Relaxed structures: Ia-3d Y3Al5O12(110) on Pm-3m BaZrO3(110)

1 cell of Y3Al5O12(110) on 4 of BaZrO3(110), with [1-11] along [1-12]; the film is strained by −1.0% and −1.0% in the plane and +0.7% along its normal. The learned potential PET-MAD placed the film on the substrate, for up to three pairs of terminations. DFT then relaxed up to 6 Å on each side of the interface, with the rest of the substrate held and the rest of the film rigid, and the same atoms of each slab alone.

The interface (50 Al, 28 Ba, 204 O, 30 Y and 28 Zr atoms), relaxed in r2SCAN+rVV10:
340
Lattice="8.3894 5.9322 0 -8.3894 5.9322 0 0 0 56" pbc="T T F"
O -6.289 4.788 6.799
O -2.095 4.788 6.799
O 2.1 4.788 6.799
O 6.295 4.788 6.799
O 0.003 2.797 7.741
O -4.192 8.73 7.741
O 0.003 8.73 7.741
O 4.198 8.73 7.741
Ba 0.002 0.053 7.793
Ba -4.193 5.985 7.793
Ba 0.002 5.985 7.793
Ba 4.196 5.985 7.793
Zr -2.096 3.191 7.866
Zr 2.099 3.191 7.866
Zr -2.096 9.123 7.866
Zr 2.099 9.123 7.866
O -6.291 7.266 9.187
O -2.097 7.266 9.187
O 2.098 7.266 9.187
O 6.293 7.266 9.187
O -2.099 4.259 9.513
O 2.096 4.259 9.513
O -2.099 10.191 9.513
O 2.096 10.191 9.513
Ba -4.194 2.973 10.843
Ba 0.001 2.973 10.843
Ba 4.196 2.973 10.843
O -4.194 5.914 10.795
O 0 5.914 10.795
O 4.195 5.914 10.795
Zr -6.292 5.969 10.797
Zr -2.097 5.969 10.797
Zr 2.097 5.969 10.797
Zr 6.292 5.969 10.797
Ba 0.001 8.905 10.843
O 0 11.846 10.795
O -2.097 1.483 12.295
O 2.097 1.483 12.295
O -6.292 4.449 12.295
O -2.097 4.449 12.295
O 2.097 4.449 12.295
O 6.292 4.449 12.295
O -2.097 7.415 12.295
O 2.097 7.415 12.295
Ba 0 0 13.778
O -4.195 2.966 13.778
Zr -2.097 2.966 13.778
O 0 2.966 13.778
Zr 2.097 2.966 13.778
O 4.195 2.966 13.778
Ba -4.195 5.932 13.778
Ba 0 5.932 13.778
Ba 4.195 5.932 13.778
Zr -2.097 8.898 13.778
O 0 8.898 13.778
Zr 2.097 8.898 13.778
O -2.097 1.483 15.261
O 2.097 1.483 15.261
O -6.292 4.449 15.261
O -2.097 4.449 15.261
O 2.097 4.449 15.261
O 6.292 4.449 15.261
O -2.097 7.415 15.261
O 2.097 7.415 15.261
O 0 0 16.744
Ba -4.195 2.966 16.744
Ba 0 2.966 16.744
Ba 4.195 2.966 16.744
Zr -6.292 5.932 16.744
O -4.195 5.932 16.744
Zr -2.097 5.932 16.744
O 0 5.932 16.744
Zr 2.097 5.932 16.744
O 4.195 5.932 16.744
Zr 6.292 5.932 16.744
Ba 0 8.898 16.744
O -2.097 1.483 18.227
O 2.097 1.483 18.227
O -6.292 4.449 18.227
O -2.097 4.449 18.227
O 2.097 4.449 18.227
O 6.292 4.449 18.227
O -2.097 7.415 18.227
O 2.097 7.415 18.227
Ba 0 0 19.71
O -4.195 2.966 19.71
Zr -2.097 2.966 19.71
O 0 2.966 19.71
Zr 2.097 2.966 19.71
O 4.195 2.966 19.71
Ba -4.195 5.932 19.71
Ba 0 5.932 19.71
Ba 4.195 5.932 19.71
Zr -2.097 8.898 19.71
O 0 8.898 19.71
Zr 2.097 8.898 19.71
O -2.097 1.483 21.193
O 2.097 1.483 21.193
O -6.292 4.449 21.193
O -2.097 4.449 21.193
O 2.097 4.449 21.193
O 6.292 4.449 21.193
O -2.097 7.415 21.193
O 2.097 7.415 21.193
Ba 0.029 8.965 22.503
O -0.015 0.018 22.599
Ba -4.128 2.971 22.624
O -4.206 5.925 22.587
Zr 2.154 5.919 22.638
O 4.212 5.907 22.568
Ba -4.203 8.867 22.612
Ba -0.052 2.904 22.694
Zr -2.179 5.898 22.669
Zr -6.326 5.972 22.731
O -0.005 5.996 22.677
Zr 6.3 5.958 22.737
O 2.16 10.208 23.879
O -2.018 4.371 24.018
O 2.26 4.291 24.091
O 6.187 7.378 24.204
O -2.295 10.228 24.17
O 2.223 7.157 24.282
O -6.12 7.384 24.287
O -2.462 7.323 24.497
O -0.004 8.507 25.163
Ba -0.136 5.849 25.255
O -4.211 3.112 25.395
Zr 2.16 8.893 25.374
O -0.003 2.815 25.616
Zr -1.825 8.957 25.603
Zr 1.968 3.112 25.687
Zr -2.15 2.987 25.762
Ba -4.363 5.826 25.787
Ba 4.27 5.932 25.798
O 1.391 10.305 26.588
O -1.939 4.752 26.798
O 1.781 4.83 26.799
O -4.903 8.287 26.888
O -2.147 10.305 27.081
Ba 0.165 0.572 27.326
O 5.773 7.721 27.304
O 2.221 7.894 27.389
Al 1.062 9.246 27.948
Y 0.961 6.224 28.233
O -0.285 8.11 28.161
O -4.454 4.115 28.462
Al -4.464 7.883 28.592
O -2.81 7.275 28.675
Al 5.898 4.824 28.753
O 4.248 5.447 28.755
Y 4.082 7.861 28.817
Y -2.574 5.066 28.865
O -5.534 6.586 29.109
O 0.307 2.178 29.199
O 1.19 10.364 29.235
O 7.03 6.047 29.321
O -0.657 6.008 29.714
O 2.314 6.591 29.842
Al -1.332 7.848 29.765
O 3.569 3.124 29.894
Al -5.498 4.864 29.867
O -2.026 9.556 29.987
Al -1.189 1.794 30.092
Al 3.084 4.872 30.054
O -1.567 3.618 30.477
O 5.416 7.463 30.724
O 3.109 8.998 30.65
Y 1.825 1.844 30.761
O 1.42 4.319 30.775
O -3.841 5.243 30.789
Al -0.289 4.771 30.923
O 0.21 8.35 30.885
Y -0.247 10.75 30.917
Al 1.884 7.837 31.029
O -6.464 5.491 31.431
O -0.315 1.203 31.543
O -2.114 7.437 31.538
O 3.789 5.193 31.658
Y -3.419 3.386 32.033
Al -3.393 6.343 32.055
Al 5.066 6.343 32.054
Y -3.35 9.259 32.058
O 6.295 5.183 32.477
O -4.642 7.476 32.482
O -0.314 5.384 32.586
O 1.917 7.185 32.655
Al -0.193 1.883 33.134
O 1.429 2.52 33.104
Y 1.853 4.818 33.095
Al -6.532 4.861 33.068
Y -0.25 7.795 33.07
O 0.222 10.14 33.129
O -2.961 5.223 33.344
O 4.598 7.442 33.331
O -1.451 3.075 33.462
O 3.076 9.573 33.467
O 3.602 3.636 33.996
O -1.973 9.002 33.995
Al -1.283 4.837 34.162
Al -5.478 7.802 34.162
Al 2.911 7.803 34.161
Al -1.284 10.768 34.161
O -0.593 0.67 34.327
O -6.169 6.037 34.328
O 2.733 6.041 34.858
O -1.103 6.599 34.859
O 0.402 4.462 34.995
O 1.226 8.178 34.994
Y -2.33 1.869 35.229
Y -4.433 4.837 35.229
Al 3.955 4.833 35.236
O 5.599 5.444 35.172
O -3.97 7.193 35.173
Al -2.326 7.806 35.235
O -2.271 4.239 35.694
O 3.901 8.4 35.695
O 2.096 2.234 35.859
O -0.469 10.406 35.857
Al 0.815 3.355 36.295
Y -7.574 6.32 36.294
Y 0.815 6.319 36.294
Al 0.811 9.283 36.295
O -0.464 2.233 36.733
O -6.298 4.472 36.732
O 3.901 4.235 36.896
O -2.274 8.404 36.895
Al -2.328 4.833 37.355
Y 6.062 4.838 37.36
O -3.975 5.441 37.417
O 5.603 7.195 37.417
Y -4.433 7.801 37.36
Al 3.957 7.806 37.355
O 1.228 4.465 37.595
O 0.4 8.173 37.595
O -1.103 6.037 37.731
O 2.731 6.601 37.732
O 7.799 6.034 38.262
O -6.173 6.602 38.261
Al -1.284 1.87 38.428
Al -5.478 4.835 38.428
Al 2.911 4.836 38.428
Al -1.283 7.801 38.429
O -1.979 3.636 38.596
O 3.606 9.001 38.595
O 3.092 3.071 39.126
O -1.465 9.566 39.125
O 4.595 5.207 39.262
O -2.968 7.431 39.261
O 0.22 2.475 39.439
O 1.407 10.16 39.439
Al 1.867 1.866 39.502
Y -0.238 4.833 39.497
Y 1.866 7.804 39.497
Al -0.238 10.771 39.502
O 1.921 5.438 39.961
O -0.293 7.201 39.961
O -2.102 1.507 40.125
O -4.659 5.2 40.124
Y -3.382 3.354 40.562
Al -3.379 6.322 40.561
Al 5.008 6.317 40.561
Y -3.381 9.286 40.562
O -2.1 5.199 40.998
O 3.728 7.439 41
O -6.466 7.205 41.162
O -0.293 11.365 41.163
Y -0.238 1.872 41.627
Y -6.523 4.834 41.627
Al 1.867 4.84 41.622
Al -0.24 7.799 41.621
O 0.224 4.228 41.684
O 1.405 8.411 41.684
O 5.423 5.211 41.863
O -3.793 7.428 41.863
O 3.09 3.632 41.998
O -1.462 9.007 41.998
O -1.973 3.07 42.529
O -4.787 3.636 42.53
Al -1.284 4.836 42.695
Al -5.478 7.803 42.695
Al 2.912 7.802 42.696
Al -1.283 10.77 42.695
O 2.221 6.037 42.862
O -0.593 6.603 42.861
O -5.657 6.041 43.391
O 7.286 6.599 43.392
O 1.226 2.245 43.528
O 0.402 10.394 43.528
Y 3.976 4.787 43.724
O -2.787 5.47 43.735
Al -2.309 1.883 43.803
Al -4.434 4.847 43.765
O 4.437 7.128 43.771
Y -2.321 7.788 43.808
O -4.466 8.394 44.244
O 6.056 4.293 44.332
O 2.118 8.183 44.346
O -0.436 4.502 44.361
Y 0.851 6.321 44.745
Al 0.814 3.368 44.777
Al 0.858 9.309 44.821
Y -7.604 6.315 44.882
O 2.155 4.459 45.176
O -0.386 8.125 45.184
O -2.253 2.567 45.422
O -4.539 4.221 45.391
Y 3.905 7.933 45.847
Y -2.435 4.91 45.986
O -2.731 7.251 46.028
Al -4.417 7.815 45.956
O 0.395 2.377 46.147
Al 6.133 4.769 46.058
O 1.205 10.406 46.114
O -5.685 6.619 46.232
O 7.265 6.091 46.289
O 4.52 5.419 46.632
O -0.57 6.015 46.747
O 2.223 6.536 46.655
Al 2.797 4.713 46.871
Al -0.991 7.86 46.899
Al -1.258 1.91 47.006
O 3.46 3.054 47.124
Al -5.611 4.895 47.052
O -1.618 9.495 47.103
O -3.85 5.067 47.737
O 5.396 7.672 47.679
O 2.929 9.017 47.653
Al -0.083 4.753 47.808
O -1.471 3.748 47.87
Y 1.75 1.791 48.026
O 1.51 4.318 48.13
Al 1.986 7.56 48.12
O 0.299 8.011 48.207
Y -0.353 10.962 48.322
O -0.279 1.358 48.43
Al 4.826 6.161 48.447
O -6.525 5.577 48.504
Y -3.64 3.367 48.854
O 3.33 6.875 49.116
O 6.088 5.341 49.206

The strained slab of Ia-3d Y3Al5O12(110) alone (50 Al, 120 O and 30 Y atoms), relaxed in r2SCAN+rVV10:
200
Lattice="8.3894 5.9322 0 -8.3894 5.9322 0 0 0 35.84" pbc="T T F"
O 2.174 7.968 7.011
Y 0.932 6.306 7.728
Al 1.124 9.162 7.697
O -0.253 8.105 7.833
O -2.35 2.704 8.021
O -4.62 4.24 8.057
O 4.218 5.414 8.329
O -2.707 7.181 8.357
Y 4.05 7.982 8.376
Y -2.623 4.822 8.567
Al 5.854 5.074 8.696
O 1.146 10.489 8.71
O 7.112 6.193 8.828
Al -4.248 7.687 8.803
O -5.628 6.725 8.855
O 0.193 2.989 9.161
O -0.568 5.897 9.204
Al -1.366 2.048 9.446
O 2.257 6.565 9.384
Al -1.276 7.808 9.419
Al -5.577 4.946 9.463
O -1.982 9.604 9.542
O 3.672 3.169 9.659
Al 3.104 4.931 9.756
O 3.035 9.018 10.213
O 5.327 7.432 10.338
Y 1.701 1.984 10.436
O -1.785 3.77 10.366
Al -0.19 4.542 10.383
O -3.922 5.322 10.368
O 0.213 8.339 10.47
Y -0.24 10.876 10.507
O 1.594 4.387 10.584
Al 1.878 7.798 10.625
O -6.522 5.501 11.044
O -0.391 1.288 11.057
O -2.14 7.465 11.115
O 3.858 5.243 11.312
Y -3.488 3.384 11.675
Al -3.389 6.34 11.68
Al 5.105 6.386 11.714
Y -3.372 9.291 11.773
O 6.328 5.203 12.09
O -0.308 5.355 12.147
O -4.642 7.477 12.109
O 1.922 7.194 12.262
Al -0.256 1.873 12.711
O 1.388 2.49 12.731
Al -6.564 4.861 12.69
Y -0.253 7.767 12.669
O 0.2 10.129 12.729
Y 1.798 4.833 12.753
O -2.986 5.227 12.967
O 4.597 7.456 12.988
O -1.482 3.065 13.118
O 3.039 9.575 13.091
O 3.592 3.633 13.615
O -1.982 8.999 13.613
Al -1.293 4.834 13.78
Al -5.487 7.799 13.78
Al 2.902 7.8 13.779
Al -1.293 10.766 13.779
O -0.603 0.667 13.946
O -6.178 6.034 13.947
O 2.723 6.038 14.476
O -1.113 6.596 14.477
O 0.392 4.459 14.613
O 1.217 8.175 14.613
Y -2.34 1.866 14.848
Y -4.442 4.835 14.848
O 5.59 5.442 14.791
O -3.98 7.191 14.791
Al 3.945 4.83 14.854
Al -2.336 7.803 14.854
O -2.28 4.236 15.313
O 3.891 8.397 15.313
O 2.086 2.231 15.477
O -0.478 10.403 15.476
Al 0.805 3.352 15.914
Y -7.584 6.317 15.913
Y 0.806 6.316 15.912
Al 0.801 9.28 15.914
O -0.474 2.23 16.351
O -6.308 4.469 16.351
O 3.892 4.232 16.514
O -2.284 8.401 16.514
Al -2.338 4.83 16.973
Y 6.052 4.835 16.978
O -3.985 5.439 17.035
O 5.593 7.192 17.035
Y -4.443 7.798 16.978
Al 3.947 7.803 16.974
O 1.218 4.462 17.214
O 0.39 8.17 17.214
O -1.113 6.035 17.35
O 2.722 6.598 17.35
O 7.79 6.032 17.88
O -6.182 6.599 17.879
Al -1.294 1.867 18.046
Al -5.488 4.832 18.047
Al 2.902 4.833 18.047
Al -1.293 7.798 18.047
O -1.989 3.633 18.214
O 3.596 8.998 18.214
O 3.083 3.068 18.744
O -1.474 9.563 18.744
O 4.586 5.204 18.88
O -2.978 7.428 18.879
Al 1.857 1.863 19.12
O 0.21 2.473 19.058
Y -0.248 4.831 19.115
Y 1.857 7.801 19.116
O 1.398 10.157 19.057
Al -0.248 10.768 19.12
O 1.912 5.435 19.58
O -0.302 7.198 19.58
O -2.111 1.504 19.743
O -4.669 5.197 19.742
Y -3.391 3.351 20.18
Al -3.389 6.319 20.18
Al 4.999 6.315 20.18
Y -3.39 9.283 20.18
O -2.109 5.196 20.616
O 3.718 7.436 20.618
O -6.476 7.202 20.78
O -0.303 11.362 20.781
Y -0.248 1.869 21.245
Y -6.533 4.831 21.245
Al 1.858 4.837 21.24
Al -0.249 7.796 21.24
O 0.214 4.225 21.302
O 1.395 8.408 21.303
O 5.413 5.208 21.481
O -3.803 7.425 21.481
O 3.081 3.629 21.616
O -1.471 9.005 21.617
O -1.982 3.067 22.147
O -4.797 3.633 22.148
Al -1.293 4.833 22.313
Al -5.488 7.8 22.313
Al 2.902 7.799 22.314
Al -1.293 10.767 22.314
O 2.211 6.034 22.48
O -0.603 6.6 22.479
O -5.666 6.038 23.01
O 7.277 6.596 23.011
O 1.217 2.243 23.146
O 0.392 10.391 23.147
Y 3.967 4.784 23.343
Al -2.319 1.88 23.421
Al -4.443 4.844 23.384
O -2.796 5.467 23.353
O 4.428 7.125 23.389
Y -2.331 7.785 23.426
O -4.476 8.392 23.862
O 6.047 4.29 23.95
O -0.445 4.499 23.979
O 2.108 8.18 23.964
Al 0.805 3.365 24.395
Y 0.841 6.318 24.364
Al 0.848 9.306 24.439
Y -7.614 6.312 24.5
O 2.145 4.456 24.794
O -0.396 8.122 24.802
O -2.263 2.564 25.04
O -4.549 4.218 25.009
Y 3.895 7.93 25.465
Y -2.445 4.908 25.604
O -2.74 7.248 25.646
Al -4.427 7.812 25.575
Al 6.123 4.766 25.676
O 1.195 10.403 25.733
O 0.385 2.374 25.766
O 7.255 6.088 25.908
O -5.694 6.617 25.85
O 4.511 5.416 26.25
O 2.213 6.533 26.274
O -0.58 6.012 26.365
Al 2.787 4.71 26.489
Al -1 7.857 26.518
Al -1.267 1.907 26.625
O 3.45 3.051 26.743
Al -5.621 4.892 26.671
O -1.628 9.492 26.721
O 5.387 7.67 27.298
O 2.919 9.014 27.271
Al -0.093 4.75 27.427
O -3.86 5.064 27.355
O -1.48 3.745 27.488
Y 1.74 1.788 27.645
O 1.5 4.315 27.749
Al 1.976 7.557 27.738
O 0.289 8.008 27.825
Y -0.363 10.96 27.94
O -0.288 1.355 28.048
O -6.534 5.574 28.123
Al 4.816 6.158 28.065
Y -3.649 3.364 28.473
O 3.32 6.872 28.735
O 6.078 5.339 28.824
